Relaxed crystal structures

MnFeOF4 (C2/c), relaxed in r2SCAN+U:
{"group": "C2/c", "cell": {"a": 8.365, "b": 6.283, "c": 6.801, "beta": 113.32}, "sites": [["Mn", "4a", 0, 0, 0], ["Fe", "4e", 0, 0.5707, 0.25], ["O", "4e", 0, 0.8821, 0.25], ["F", "8f", -0.0162, 0.3226, 0.0514], ["F", "8f", 0.2516, 0.0426, 0.1387]]}
